Relaxed structures: R-3m Bi2Te2S(0001) on Pmna PdP2O6(210)

4 cells of Bi2Te2S(0001) on 1 of PdP2O6(210), with [1-210] along [001]; the film is strained by +4.3% and −2.6% in the plane and −1.2% along its normal. The learned potential PET-MAD placed the film on the substrate, for up to three pairs of terminations. DFT then relaxed up to 6 Å on each side of the interface, with the rest of the substrate held and the rest of the film rigid, and the same atoms of each slab alone.

The interface (24 Bi, 60 O, 20 P, 10 Pd, 12 S and 24 Te atoms), relaxed in r2SCAN+rVV10:
150
Lattice="4.148 0 0 0 15.3867 0 0 0 60.48" pbc="T T F"
O 3.645 0.174 6.947
O 2.579 7.865 6.95
O 1.21 1.699 8.122
O 0.873 9.397 8.127
P 0.17 0.472 8.201
P 1.909 8.164 8.206
O 2.873 3.456 8.72
O 3.355 11.147 8.736
Pd 1.98 5.273 8.798
Pd 0.106 12.961 8.805
O 1.133 7.055 8.93
O 0.948 14.748 8.921
P 2.225 2.192 9.236
P 4.006 9.881 9.244
O 3.31 1.06 9.344
O 2.922 8.748 9.346
O 1.461 2.266 10.536
O 0.624 9.95 10.543
O 2.866 5.66 10.579
O 3.357 13.361 10.576
O 1.04 6.885 11.848
O 1.033 14.577 11.848
P 2.071 5.676 11.854
P 0.002 13.37 11.853
O 1.304 4.465 12.283
O 0.77 12.159 12.275
Pd 2.12 2.647 12.377
Pd 4.107 10.338 12.379
O 2.841 0.791 12.559
O 3.381 8.484 12.559
O 3.111 6.07 12.996
P 0 7.276 12.99
O 3.111 13.763 12.996
P 2.074 14.969 12.99
O 2.841 3.107 14.205
O 3.381 10.8 14.205
O 0.767 7.267 14.273
O 1.307 14.96 14.273
P 2.074 3.097 15.487
O 1.037 4.303 15.482
P 0 10.791 15.487
O 1.037 11.997 15.482
O 1.307 1.889 15.918
O 0.767 9.583 15.918
Pd 2.074 0.05 16.055
Pd 0 7.743 16.055
O 3.381 5.903 16.192
O 2.841 13.596 16.192
O 3.111 3.489 16.628
P 0 4.695 16.623
O 3.111 11.182 16.628
P 2.074 12.389 16.623
O 2.841 0.526 17.837
O 3.381 8.219 17.837
O 0.767 4.686 17.905
O 1.307 12.379 17.905
P 2.074 0.516 19.12
O 1.037 1.723 19.114
P 0 8.21 19.12
O 1.037 9.416 19.114
O 0.732 6.987 19.579
O 1.343 14.68 19.579
O 3.319 3.306 19.672
Pd 4.098 5.129 19.664
O 2.903 10.999 19.671
Pd 2.125 12.822 19.664
P 4.118 2.16 20.219
P 2.104 9.853 20.219
O 3.115 0.924 20.265
O 3.107 8.617 20.265
O 0.691 2.321 21.522
O 3.279 5.391 21.481
O 1.385 10.014 21.522
O 2.948 13.084 21.479
O 0.944 6.699 22.56
O 1.136 14.393 22.559
P 4.023 5.539 22.768
P 2.205 13.233 22.767
O 3.401 0.659 23.055
O 2.827 8.353 23.055
Pd 3.985 2.515 23.407
O 0.571 4.393 23.447
Pd 2.243 10.209 23.406
O 1.509 12.086 23.446
P 1.952 7.282 23.657
P 0.128 14.975 23.657
O 2.971 6.058 23.854
O 3.258 13.751 23.853
O 1.207 7.596 24.89
O 0.874 15.288 24.889
Te 3.188 1.986 25.955
Te 3.044 9.68 25.953
Te 1.009 5.46 26.522
Te 1.074 13.153 26.521
Bi 1.096 2.956 27.858
Bi 0.989 10.649 27.856
Bi 3.08 6.714 28.304
Bi 3.152 14.407 28.304
S 3.128 4.54 29.81
S 3.103 12.233 29.81
S 1.041 0.341 30.032
S 1.042 8.034 30.032
Bi 3.117 1.795 31.647
Bi 1.043 5.642 31.647
Bi 3.117 9.488 31.647
Bi 1.043 13.335 31.647
Te 1.041 3.134 33.404
Te 3.115 6.981 33.404
Te 1.041 10.828 33.404
Te 3.115 14.674 33.404
Te 1.048 0.456 36.54
Te 3.122 4.302 36.54
Te 1.048 8.149 36.54
Te 3.122 11.996 36.54
Bi 3.124 1.791 38.295
Bi 1.05 5.638 38.295
Bi 3.124 9.484 38.295
Bi 1.05 13.331 38.295
S 1.045 3.08 40.006
S 3.119 6.927 40.006
S 1.045 10.774 40.006
S 3.119 14.62 40.006
Bi 1.043 0.513 41.722
Bi 3.117 4.359 41.722
Bi 1.043 8.206 41.722
Bi 3.117 12.053 41.722
Te 3.115 1.852 43.48
Te 1.041 5.699 43.48
Te 3.115 9.545 43.48
Te 1.041 13.392 43.48
Te 1.048 3.02 46.616
Te 3.122 6.867 46.616
Te 1.048 10.713 46.616
Te 3.122 14.56 46.616
Bi 1.05 0.509 48.37
Bi 3.124 4.355 48.37
Bi 1.05 8.202 48.37
Bi 3.124 12.049 48.37
S 3.122 1.857 50.079
S 1.048 5.704 50.079
S 3.122 9.55 50.079
S 1.048 13.397 50.079
Bi 1.048 3.167 51.813
Bi 3.122 7.014 51.813
Bi 1.048 10.861 51.813
Bi 3.122 14.707 51.813
Te 1.047 0.672 53.566
Te 3.121 4.519 53.566
Te 1.047 8.365 53.566
Te 3.121 12.212 53.566

The strained slab of R-3m Bi2Te2S(0001) alone (24 Bi, 12 S and 24 Te atoms), relaxed in r2SCAN+rVV10:
60
Lattice="4.148 0 0 0 15.3867 0 0 0 40.32" pbc="T T F"
Te 3.121 1.637 6.609
Te 1.047 5.482 6.604
Te 3.12 9.329 6.605
Te 1.047 13.176 6.606
Bi 1.047 2.99 8.359
Bi 3.119 6.833 8.356
Bi 1.046 10.681 8.357
Bi 3.119 14.528 8.358
S 1.04 0.454 10.088
S 3.118 4.3 10.089
S 1.041 8.147 10.087
S 3.116 11.993 10.087
Bi 3.114 1.788 11.797
Bi 1.04 5.635 11.797
Bi 3.114 9.481 11.797
Bi 1.04 13.328 11.797
Te 1.038 3.127 13.554
Te 3.112 6.974 13.554
Te 1.038 10.821 13.554
Te 3.112 14.667 13.554
Te 1.044 0.449 16.69
Te 3.119 4.295 16.69
Te 1.044 8.142 16.69
Te 3.119 11.989 16.69
Bi 3.121 1.784 18.445
Bi 1.047 5.631 18.445
Bi 3.121 9.477 18.445
Bi 1.047 13.324 18.445
S 1.042 3.073 20.156
S 3.116 6.92 20.156
S 1.042 10.767 20.156
S 3.116 14.613 20.156
Bi 1.04 0.506 21.872
Bi 3.114 4.352 21.872
Bi 1.04 8.199 21.872
Bi 3.114 12.046 21.872
Te 3.112 1.845 23.629
Te 1.038 5.692 23.629
Te 3.112 9.538 23.629
Te 1.038 13.385 23.629
Te 1.044 3.013 26.765
Te 3.119 6.86 26.765
Te 1.044 10.707 26.765
Te 3.119 14.553 26.765
Bi 1.047 0.502 28.52
Bi 3.121 4.348 28.52
Bi 1.047 8.195 28.52
Bi 3.121 12.042 28.52
S 3.119 1.85 30.229
S 1.045 5.697 30.229
S 3.119 9.543 30.229
S 1.045 13.39 30.229
Bi 1.045 3.16 31.962
Bi 3.119 7.007 31.962
Bi 1.045 10.854 31.962
Bi 3.119 14.7 31.962
Te 1.044 0.665 33.716
Te 3.118 4.512 33.716
Te 1.044 8.358 33.716
Te 3.118 12.205 33.716
